Relaxed structures from a DFT study of the etch step (*O)3Ge(OH) + HCl(g) → (*O)3GeCl + H2O(g) (HCl replacing OH; Ge in place of the reacting Si atom) on α-cristobalite SiO2(101) with 4.9 single silanols per nm²

They can include metastable forms, forms that only their symmetry keeps from distorting, and reference structures, such as a clean host or a free molecule. Many lattices were held, and may come from another functional. Learned potentials proposed many of the starting structures, and made any amorphous part.

A slab (1 Cl, 1 Ge, 17 H, 64 O and 31 Si atoms), relaxed in r2SCAN+rVV10 with the first 40 atoms held:
114
Lattice="12.8567 0 0 -2.0524 12.6918 0 0 0 25" pbc="T T F"
H 7.08 2.814 6
H 3.353 5.987 6
H -0.375 9.16 6
H 8.755 12.333 6
H 1.73 0.184 6.474
H 10.859 3.357 6.474
H 7.132 6.53 6.474
H 3.405 9.703 6.474
O 5.86 1.102 7.332
O 2.133 4.275 7.332
O 11.262 7.448 7.332
O 7.535 10.621 7.332
Si 6.589 2.542 7.355
Si 2.862 5.715 7.355
Si -0.866 8.888 7.355
Si 8.264 12.061 7.355
Si 2.254 0.295 7.843
O 9.267 0.518 7.774
Si 11.383 3.467 7.843
O 5.539 3.691 7.774
Si 7.656 6.64 7.843
O 1.812 6.864 7.774
Si 3.929 9.813 7.843
O 10.941 10.037 7.774
O 0 2.816 7.898
O 9.129 5.989 7.898
O 5.402 9.162 7.898
O 1.675 12.335 7.898
Si 5.232 0.017 8.345
O 2.383 1.84 8.29
Si 1.505 3.19 8.345
O 11.512 5.013 8.29
Si 10.634 6.363 8.345
O 7.785 8.186 8.29
Si 6.907 9.536 8.345
O 4.058 11.358 8.29
O 7.806 2.577 8.414
O 4.078 5.75 8.414
O 0.351 8.923 8.414
O 9.481 12.096 8.414
Si 10.773 11.236 8.848
Si 9.107 1.718 8.853
O 10.409 2.675 8.867
Si 5.38 4.895 8.855
O 6.682 5.849 8.864
Si 1.65 8.066 8.856
O 2.954 9.021 8.865
O -0.773 12.184 8.868
O 1.54 3.845 9.818
O 10.664 7.024 9.815
O 6.956 10.179 9.818
O 5.232 0.602 9.858
O 10.494 10.654 10.325
O 8.927 1.145 10.358
O 5.206 4.334 10.361
O 1.463 7.5 10.358
O 0.156 2.14 11.231
O 9.195 5.369 11.21
O 5.523 8.451 11.186
Si 6.266 9.89 11.237
Si 4.549 0.41 11.311
Si 0.885 3.585 11.264
Si 9.99 6.779 11.254
O 1.726 11.684 11.369
O 5.174 11.053 11.525
O 3.546 1.643 11.605
O -0.168 4.766 11.596
O 8.969 7.982 11.595
Si 11.039 10.824 11.838
Si 9.473 1.392 11.868
Si 5.696 4.527 11.896
Si 1.932 7.698 11.898
O -0.369 10.126 11.93
O 10.935 0.761 12.089
O 7.173 3.92 12.127
O 3.417 7.104 12.123
O 9.588 2.964 12.209
O -1.623 12.381 12.219
O 5.791 6.086 12.314
O 2.028 9.256 12.317
Si 12.491 1.087 12.357
O 2.042 3.642 12.394
Si 8.718 4.318 12.354
O 11.153 6.778 12.38
Si 4.964 7.47 12.36
O 7.399 9.96 12.389
Si 1.106 10.586 12.399
O 5.678 0.491 12.488
Si -0.392 5.9 12.736
Si 8.724 9.095 12.749
Si 3.355 2.77 12.762
O 4.655 3.728 12.838
O 0.894 6.875 12.829
O 9.995 10.089 12.838
Ge 5.071 12.26 12.767
O 8.458 0.654 12.898
O -0.136 1.743 13.828
O 8.951 4.995 13.818
O 5.176 8.243 13.788
O 0.954 11.159 13.894
H 6.075 8.2 14.148
H 0.759 1.666 14.19
O 3.001 2.103 14.197
H 9.86 4.953 14.153
O -0.766 5.19 14.155
O 8.35 8.367 14.156
H 4.867 10.459 14.221
H 8.744 7.505 14.335
O 4.888 11.428 14.32
H -0.33 4.357 14.368
H 1.654 11.537 14.441
H 3.664 1.564 14.652
H 3.825 12.091 15.297
Cl 4.908 0 16.008

A slab (1 Cl, 1 Ge, 15 H, 63 O and 31 Si atoms), relaxed in r2SCAN+rVV10 with the first 40 atoms held:
111
Lattice="12.8567 0 0 -2.0524 12.6918 0 0 0 25" pbc="T T F"
H 7.08 2.814 6
H 3.353 5.987 6
H -0.375 9.16 6
H 8.755 12.333 6
H 1.73 0.184 6.474
H 10.859 3.357 6.474
H 7.132 6.53 6.474
H 3.405 9.703 6.474
O 5.86 1.102 7.332
O 2.133 4.275 7.332
O 11.262 7.448 7.332
O 7.535 10.621 7.332
Si 6.589 2.542 7.355
Si 2.862 5.715 7.355
Si -0.866 8.888 7.355
Si 8.264 12.061 7.355
Si 2.254 0.295 7.843
O 9.267 0.518 7.774
Si 11.383 3.467 7.843
O 5.539 3.691 7.774
Si 7.656 6.64 7.843
O 1.812 6.864 7.774
Si 3.929 9.813 7.843
O 10.941 10.037 7.774
O 0 2.816 7.898
O 9.129 5.989 7.898
O 5.402 9.162 7.898
O 1.675 12.335 7.898
Si 5.232 0.017 8.345
O 2.383 1.84 8.29
Si 1.505 3.19 8.345
O 11.512 5.013 8.29
Si 10.634 6.363 8.345
O 7.785 8.186 8.29
Si 6.907 9.536 8.345
O 4.058 11.358 8.29
O 7.806 2.577 8.414
O 4.078 5.75 8.414
O 0.351 8.923 8.414
O 9.481 12.096 8.414
Si 9.106 1.72 8.851
O 10.408 2.675 8.865
Si 5.378 4.891 8.853
O 6.679 5.849 8.864
Si 1.65 8.066 8.853
O 2.955 9.02 8.867
Si 10.778 11.238 8.851
O -0.772 12.19 8.866
O 5.257 0.634 9.839
O 1.542 3.858 9.811
O 10.663 7.025 9.814
O 6.91 10.159 9.834
O 5.195 4.293 10.343
O 10.557 10.672 10.347
O 8.927 1.147 10.356
O 1.446 7.5 10.353
O 0.125 2.176 11.216
O 9.136 5.421 11.21
Si 9.971 6.809 11.25
Si 4.541 0.421 11.266
Si 0.872 3.612 11.252
O 5.495 8.495 11.305
Si 6.25 9.925 11.286
O 1.725 11.685 11.264
O 3.503 1.631 11.538
O -0.17 4.801 11.578
O 8.983 8.041 11.579
O 5.194 11.124 11.579
Si 9.457 1.434 11.862
Si 5.674 4.494 11.879
Si 1.926 7.688 11.89
Si 11.057 10.879 11.874
O 10.913 0.792 12.109
O 7.156 3.897 12.122
O 3.394 7.062 12.106
O -0.34 10.222 12.066
O 9.596 3.014 12.162
O -1.632 12.444 12.245
Si 8.69 4.341 12.34
O 5.773 6.057 12.255
O 2.044 9.253 12.292
Si 12.464 1.143 12.36
O 2.03 3.654 12.384
O 11.127 6.785 12.382
Si 4.936 7.431 12.406
O 7.416 10.003 12.405
Si 1.19 10.62 12.37
O 5.637 0.527 12.465
Si 3.325 2.739 12.715
Si -0.41 5.916 12.732
O 4.629 3.688 12.819
O 0.865 6.908 12.833
Si 8.738 9.133 12.754
Ge 5.041 12.335 12.818
O 8.424 0.746 12.904
O 10.004 10.137 12.852
O -0.158 1.832 13.818
O 8.92 5.002 13.812
O 1.342 11.314 13.84
O 5.073 8.038 13.899
O 2.954 1.993 14.117
H 9.828 4.961 14.148
O -0.771 5.18 14.14
H 0.753 1.792 14.151
H 5.961 8.213 14.233
O 8.401 8.387 14.158
H 3.353 1.129 14.277
H -0.39 4.308 14.298
H 8.737 7.492 14.287
H 2.059 10.991 14.396
Cl 4.799 11.455 14.727

A slab (1 Cl, 1 Ge, 15 H, 63 O and 31 Si atoms), relaxed in r2SCAN+rVV10 with the first 40 atoms held:
111
Lattice="12.8567 0 0 -2.0524 12.6918 0 0 0 25" pbc="T T F"
H 7.08 2.814 6
H 3.353 5.987 6
H -0.375 9.16 6
H 8.755 12.333 6
H 1.73 0.184 6.474
H 10.859 3.357 6.474
H 7.132 6.53 6.474
H 3.405 9.703 6.474
O 5.86 1.102 7.332
O 2.133 4.275 7.332
O 11.262 7.448 7.332
O 7.535 10.621 7.332
Si 6.589 2.542 7.355
Si 2.862 5.715 7.355
Si -0.866 8.888 7.355
Si 8.264 12.061 7.355
Si 2.254 0.295 7.843
O 9.267 0.518 7.774
Si 11.383 3.467 7.843
O 5.539 3.691 7.774
Si 7.656 6.64 7.843
O 1.812 6.864 7.774
Si 3.929 9.813 7.843
O 10.941 10.037 7.774
O 0 2.816 7.898
O 9.129 5.989 7.898
O 5.402 9.162 7.898
O 1.675 12.335 7.898
Si 5.232 0.017 8.345
O 2.383 1.84 8.29
Si 1.505 3.19 8.345
O 11.512 5.013 8.29
Si 10.634 6.363 8.345
O 7.785 8.186 8.29
Si 6.907 9.536 8.345
O 4.058 11.358 8.29
O 7.806 2.577 8.414
O 4.078 5.75 8.414
O 0.351 8.923 8.414
O 9.481 12.096 8.414
Si 10.778 11.239 8.846
Si 9.107 1.718 8.852
O 10.408 2.674 8.865
Si 5.377 4.891 8.854
O 6.679 5.848 8.866
Si 1.649 8.066 8.852
O 2.955 9.02 8.868
O -0.77 12.189 8.867
O 5.268 0.623 9.844
O 1.556 3.862 9.808
O 10.641 7.019 9.821
O 6.929 10.152 9.836
O 5.181 4.302 10.345
O 10.549 10.666 10.335
O 8.934 1.131 10.352
O 1.435 7.509 10.354
O 0.161 2.155 11.193
Si 0.894 3.596 11.249
Si 4.585 0.405 11.286
O 9.164 5.41 11.261
Si 9.986 6.803 11.28
O 5.508 8.477 11.297
Si 6.287 9.897 11.289
O 1.79 11.658 11.302
O 3.532 1.598 11.565
O -0.156 4.771 11.587
O 9.002 8.031 11.638
O 5.216 11.084 11.591
Si 11.087 10.868 11.845
Si 9.49 1.411 11.851
Si 5.687 4.472 11.877
Si 1.937 7.663 11.885
O -0.317 10.175 11.992
O 10.952 0.768 12.075
O 7.165 3.855 12.068
O 3.414 7.04 12.051
O 9.615 2.988 12.152
O -1.576 12.43 12.215
Si 12.502 1.119 12.334
O 5.784 6.029 12.29
O 2.051 9.219 12.34
O 2.054 3.631 12.379
Si 8.691 4.303 12.352
O 11.173 6.778 12.378
Si 4.953 7.404 12.385
O 7.438 9.965 12.419
Si 1.197 10.591 12.362
O 5.694 0.516 12.473
Si 3.345 2.721 12.726
Si -0.387 5.888 12.742
O 4.652 3.664 12.825
O 0.903 6.865 12.838
Si 8.789 9.144 12.806
Ge 5.088 12.307 12.819
O 8.479 0.704 12.906
O 10.047 10.159 12.851
O -0.131 1.805 13.795
O 1.32 11.336 13.811
O 8.817 4.891 13.854
O 5.196 7.96 13.892
H 0.78 1.782 14.127
O 2.968 1.989 14.134
H 4.938 8.863 14.11
H 9.704 5.072 14.193
O -0.731 5.16 14.154
H 3.397 1.143 14.311
H -0.425 4.253 14.275
O 8.666 8.499 14.278
H 7.899 7.944 14.458
H 1.152 10.811 14.598
Cl 4.886 11.383 14.721

A slab (1 Cl, 1 Ge, 15 H, 63 O and 31 Si atoms), relaxed in r2SCAN+rVV10 with the first 40 atoms held:
111
Lattice="12.8567 0 0 -2.0524 12.6918 0 0 0 25" pbc="T T F"
H 7.08 2.814 6
H 3.353 5.987 6
H -0.375 9.16 6
H 8.755 12.333 6
H 1.73 0.184 6.474
H 10.859 3.357 6.474
H 7.132 6.53 6.474
H 3.405 9.703 6.474
O 5.86 1.102 7.332
O 2.133 4.275 7.332
O 11.262 7.448 7.332
O 7.535 10.621 7.332
Si 6.589 2.542 7.355
Si 2.862 5.715 7.355
Si -0.866 8.888 7.355
Si 8.264 12.061 7.355
Si 2.254 0.295 7.843
O 9.267 0.518 7.774
Si 11.383 3.467 7.843
O 5.539 3.691 7.774
Si 7.656 6.64 7.843
O 1.812 6.864 7.774
Si 3.929 9.813 7.843
O 10.941 10.037 7.774
O 0 2.816 7.898
O 9.129 5.989 7.898
O 5.402 9.162 7.898
O 1.675 12.335 7.898
Si 5.232 0.017 8.345
O 2.383 1.84 8.29
Si 1.505 3.19 8.345
O 11.512 5.013 8.29
Si 10.634 6.363 8.345
O 7.785 8.186 8.29
Si 6.907 9.536 8.345
O 4.058 11.358 8.29
O 7.806 2.577 8.414
O 4.078 5.75 8.414
O 0.351 8.923 8.414
O 9.481 12.096 8.414
Si 10.777 11.239 8.845
Si 9.107 1.719 8.852
O 10.408 2.675 8.865
Si 5.377 4.891 8.853
O 6.679 5.848 8.866
Si 1.649 8.066 8.853
O 2.954 9.02 8.867
O -0.771 12.188 8.867
O 5.265 0.625 9.843
O 1.554 3.861 9.809
O 10.639 7.018 9.821
O 6.93 10.154 9.834
O 5.181 4.299 10.344
O 10.545 10.664 10.333
O 8.936 1.131 10.352
O 1.439 7.511 10.356
O 0.153 2.162 11.199
Si 4.576 0.411 11.283
Si 0.891 3.601 11.25
O 9.162 5.414 11.266
Si 9.984 6.807 11.281
O 5.506 8.481 11.294
Si 6.283 9.902 11.286
O 1.781 11.664 11.301
O 3.525 1.606 11.56
O -0.156 4.78 11.585
O 9.001 8.037 11.637
O 5.211 11.089 11.582
Si 11.082 10.87 11.843
Si 9.487 1.412 11.853
Si 5.687 4.473 11.875
Si 1.938 7.67 11.888
O -0.323 10.174 11.991
O 10.948 0.769 12.082
O 7.164 3.856 12.067
O 3.414 7.049 12.063
O 9.614 2.99 12.151
O -1.578 12.433 12.206
Si 12.499 1.121 12.336
O 5.784 6.031 12.281
O 2.049 9.227 12.338
O 2.05 3.636 12.382
Si 8.69 4.305 12.354
O 11.171 6.785 12.38
Si 4.957 7.407 12.385
O 7.433 9.97 12.417
Si 1.189 10.596 12.361
O 5.683 0.522 12.471
Si 3.342 2.726 12.724
Si -0.387 5.895 12.742
O 4.651 3.667 12.824
O 0.901 6.874 12.841
Si 8.784 9.15 12.804
Ge 5.077 12.312 12.81
O 8.47 0.707 12.902
O 10.041 10.166 12.852
O -0.127 1.795 13.802
O 1.305 11.345 13.808
O 8.813 4.888 13.858
O 5.217 7.96 13.891
H 0.786 1.777 14.128
O 2.969 1.991 14.132
H 4.952 8.858 14.118
H 9.699 5.077 14.196
O -0.731 5.167 14.154
H 3.41 1.153 14.314
H -0.419 4.263 14.28
O 8.658 8.502 14.276
H 7.887 7.954 14.458
H 1.081 10.838 14.593
Cl 4.873 11.382 14.71

A slab (1 Cl, 1 Ge, 15 H, 63 O and 31 Si atoms), relaxed in r2SCAN+rVV10 with the first 40 atoms held:
111
Lattice="12.8567 0 0 -2.0524 12.6918 0 0 0 25" pbc="T T F"
H 7.08 2.814 6
H 3.353 5.987 6
H -0.375 9.16 6
H 8.755 12.333 6
H 1.73 0.184 6.474
H 10.859 3.357 6.474
H 7.132 6.53 6.474
H 3.405 9.703 6.474
O 5.86 1.102 7.332
O 2.133 4.275 7.332
O 11.262 7.448 7.332
O 7.535 10.621 7.332
Si 6.589 2.542 7.355
Si 2.862 5.715 7.355
Si -0.866 8.888 7.355
Si 8.264 12.061 7.355
Si 2.254 0.294 7.843
O 9.266 0.518 7.774
Si 11.383 3.467 7.843
O 5.539 3.691 7.774
Si 7.656 6.64 7.843
O 1.812 6.864 7.774
Si 3.929 9.813 7.843
O 10.942 10.037 7.774
O 0 2.816 7.898
O 9.129 5.989 7.898
O 5.402 9.162 7.898
O 1.675 12.335 7.898
Si 5.232 0.017 8.345
O 2.383 1.84 8.29
Si 1.505 3.19 8.345
O 11.512 5.013 8.29
Si 10.634 6.363 8.345
O 7.785 8.186 8.29
Si 6.907 9.536 8.345
O 4.058 11.358 8.29
O 7.806 2.577 8.414
O 4.078 5.75 8.414
O 0.351 8.923 8.414
O 9.48 12.096 8.414
Si 9.107 1.719 8.852
O 10.409 2.675 8.865
Si 5.379 4.891 8.853
O 6.679 5.85 8.865
Si 1.651 8.066 8.854
O 2.955 9.021 8.868
Si 10.777 11.238 8.85
O -0.772 12.189 8.868
O 5.26 0.628 9.841
O 1.543 3.855 9.813
O 10.665 7.027 9.814
O 6.907 10.162 9.833
O 5.198 4.293 10.343
O 10.543 10.667 10.342
O 8.933 1.144 10.356
O 1.446 7.504 10.356
O 0.137 2.166 11.221
O 9.143 5.417 11.207
Si 9.974 6.805 11.249
Si 4.552 0.426 11.274
Si 0.878 3.605 11.255
O 5.497 8.5 11.309
Si 6.253 9.93 11.289
O 1.723 11.696 11.282
O 3.517 1.641 11.538
O -0.168 4.792 11.581
O 8.984 8.035 11.582
O 5.198 11.126 11.593
Si 9.465 1.431 11.862
Si 5.68 4.498 11.878
Si 1.927 7.687 11.893
Si 11.058 10.866 11.863
O -0.34 10.197 12.027
O 10.921 0.788 12.111
O 7.161 3.899 12.123
O 3.396 7.065 12.106
O 9.604 3.012 12.158
O -1.625 12.428 12.237
Si 8.697 4.338 12.337
O 5.777 6.062 12.251
O 2.036 9.249 12.311
Si 12.474 1.129 12.361
O 2.035 3.653 12.387
O 11.132 6.782 12.38
Si 4.939 7.434 12.406
O 7.426 10.005 12.402
Si 1.181 10.617 12.363
O 5.648 0.533 12.47
Si 3.335 2.745 12.717
Si -0.408 5.91 12.731
O 4.636 3.697 12.822
O 0.869 6.899 12.834
Si 8.741 9.129 12.755
Ge 5.047 12.336 12.836
O 8.43 0.749 12.904
O 10.015 10.124 12.853
O -0.142 1.806 13.823
O 8.929 4.999 13.809
O 1.331 11.335 13.821
O 5.073 8.035 13.902
H 0.772 1.774 14.146
O 2.966 1.998 14.119
H 9.839 4.96 14.141
O -0.774 5.181 14.142
H 5.961 8.221 14.233
O 8.401 8.387 14.16
H 3.402 1.156 14.298
H -0.377 4.32 14.318
H 8.732 7.49 14.289
H 1.672 10.8 14.543
Cl 4.844 11.474 14.751

A slab (1 Cl, 1 Ge, 15 H, 63 O and 31 Si atoms), relaxed in r2SCAN+rVV10 with the first 40 atoms held:
111
Lattice="12.8567 0 0 -2.0524 12.6918 0 0 0 25" pbc="T T F"
H 7.08 2.814 6
H 3.353 5.987 6
H -0.375 9.16 6
H 8.755 12.333 6
H 1.73 0.184 6.474
H 10.859 3.357 6.474
H 7.132 6.53 6.474
H 3.405 9.703 6.474
O 5.86 1.102 7.332
O 2.133 4.275 7.332
O 11.262 7.448 7.332
O 7.535 10.621 7.332
Si 6.589 2.542 7.355
Si 2.862 5.715 7.355
Si -0.866 8.888 7.355
Si 8.264 12.061 7.355
Si 2.254 0.295 7.843
O 9.267 0.518 7.774
Si 11.383 3.467 7.843
O 5.539 3.691 7.774
Si 7.656 6.64 7.843
O 1.812 6.864 7.774
Si 3.929 9.813 7.843
O 10.941 10.037 7.774
O 0 2.816 7.898
O 9.129 5.989 7.898
O 5.402 9.162 7.898
O 1.675 12.335 7.898
Si 5.232 0.017 8.345
O 2.383 1.84 8.29
Si 1.505 3.19 8.345
O 11.512 5.013 8.29
Si 10.634 6.363 8.345
O 7.785 8.186 8.29
Si 6.907 9.536 8.345
O 4.058 11.358 8.29
O 7.806 2.577 8.414
O 4.078 5.75 8.414
O 0.351 8.923 8.414
O 9.481 12.096 8.414
Si 9.105 1.719 8.849
Si 5.38 4.892 8.849
Si 10.776 11.238 8.85
O 10.409 2.674 8.865
O 6.68 5.85 8.865
Si 1.651 8.066 8.858
O 2.955 9.02 8.866
O -0.772 12.188 8.868
O 5.257 0.627 9.843
O 1.55 3.839 9.822
O 10.669 7.028 9.813
O 6.913 10.164 9.831
O 8.914 1.143 10.349
O 5.206 4.288 10.339
O 10.528 10.681 10.344
O 1.454 7.504 10.36
O 0.14 2.136 11.216
O 9.168 5.401 11.205
Si 4.567 0.41 11.282
Si 0.886 3.572 11.261
Si 9.989 6.795 11.251
O 5.5 8.506 11.302
Si 6.26 9.933 11.287
O 1.748 11.679 11.302
O 3.519 1.62 11.555
O -0.156 4.758 11.597
O 8.991 8.014 11.593
O 5.213 11.133 11.593
Si 9.461 1.415 11.849
Si 5.706 4.509 11.864
Si 1.934 7.686 11.901
Si 11.064 10.848 11.861
O -0.335 10.177 11.98
O 10.915 0.748 12.058
O 7.18 3.898 12.116
O 3.408 7.067 12.107
O 9.623 2.993 12.152
O 5.798 6.071 12.23
Si 12.457 1.099 12.344
Si 8.721 4.322 12.334
O 2.027 9.241 12.33
O -1.618 12.409 12.271
O 2.036 3.59 12.405
O 11.152 6.768 12.376
Si 4.95 7.439 12.401
O 7.436 9.997 12.398
Si 1.172 10.607 12.386
O 5.664 0.533 12.473
Si 3.377 2.74 12.716
Si -0.393 5.89 12.735
O 4.659 3.715 12.818
O 0.888 6.869 12.833
Si 8.746 9.118 12.758
O 8.438 0.747 12.907
O 10.026 10.104 12.853
Ge 5.057 12.327 12.852
O -0.217 1.799 13.809
O 8.951 4.974 13.809
O 5.102 8.024 13.9
O 1.275 11.219 13.881
H 1.167 12.168 14.006
O 3.141 1.962 14.14
H 9.865 4.952 14.132
O -0.769 5.161 14.146
H 0.638 1.669 14.235
H 5.992 8.219 14.219
O 8.393 8.386 14.165
H -0.411 4.276 14.289
H 8.752 7.504 14.318
H 3.76 2.151 14.85
Cl 4.862 11.469 14.759
